Relaxed surfaces of BiSe2 (C2/m)

Miller indices refer to the conventional cell with roughly a = 16.8 Å, b = 4.2 Å, c = 12.4 Å, beta = 127.0°. A slab's termination, or an adsorbate's site, needn't be the most stable one. Unless it was free, the lattice is the bulk crystal's, which may come from another functional.

A (001) slab (8 Bi and 16 Se atoms), relaxed in r2SCAN+rVV10 with the first 12 atoms held:
24
Lattice="4.162 0 0 -2.081 8.418 0 0 0 31.7161" pbc="T T F"
Se 0 7.375 12.049
Bi 0 1.042 12.462
Se 2.081 4.812 13.145
Se 2.081 2.55 13.933
Bi 0 6.321 14.616
Se 2.081 8.406 15.03
Se 0 3.57 16.686
Bi 2.081 1.601 17.321
Se 2.081 6.297 17.697
Se 0 0.011 18.838
Bi 0 4.707 19.213
Se 2.081 2.737 19.848
Se 2.064 4.629 7.16
Bi -0.018 2.779 8.006
Se -0.009 7.549 8.123
Se 2.055 1.119 9.432
Bi 2.065 5.963 9.549
Se -0.016 3.992 10.362
Se 2.132 6.645 21.585
Bi 2.133 0.24 22.36
Se 0.03 3.869 22.579
Se 0.06 1.811 23.758
Bi 2.123 5.463 23.974
Se 0.042 7.384 24.747

A (001) slab (12 Bi and 24 Se atoms), relaxed in r2SCAN+rVV10 with the first 14 atoms held:
36
Lattice="4.162 0 0 -2.081 8.418 0 0 0 41.1724" pbc="T T F"
Se 2.081 8.406 15.03
Se 0 3.57 16.686
Bi 2.081 1.601 17.321
Se 2.081 6.297 17.697
Se 0 0.011 18.838
Bi 0 4.707 19.213
Se 2.081 2.737 19.848
Se 2.081 6.32 21.505
Bi 0 8.405 21.918
Se 0 3.757 22.601
Se 0 1.495 23.39
Bi 2.081 5.265 24.073
Se 0 7.351 24.486
Se 2.081 2.515 26.143
Se 2.062 4.662 7.132
Bi -0.019 2.807 7.989
Se -0.009 7.593 8.091
Se 2.055 1.155 9.412
Bi 2.064 6.003 9.506
Se -0.015 4.033 10.337
Se 0.014 7.446 12.043
Bi 0.023 1.076 12.522
Se 2.063 4.82 13.111
Se 2.109 2.614 13.939
Bi -0.009 6.332 14.548
Bi 0 0.545 26.817
Se 0.027 5.289 27.16
Se -0.013 7.381 28.293
Bi 2.095 3.664 28.609
Se 0.015 1.73 29.285
Se 0.074 5.601 31.053
Bi 2.157 7.608 31.841
Se 2.134 2.816 32.035
Se 2.164 0.768 33.234
Bi 0.067 4.406 33.433
Se 2.146 6.329 34.217
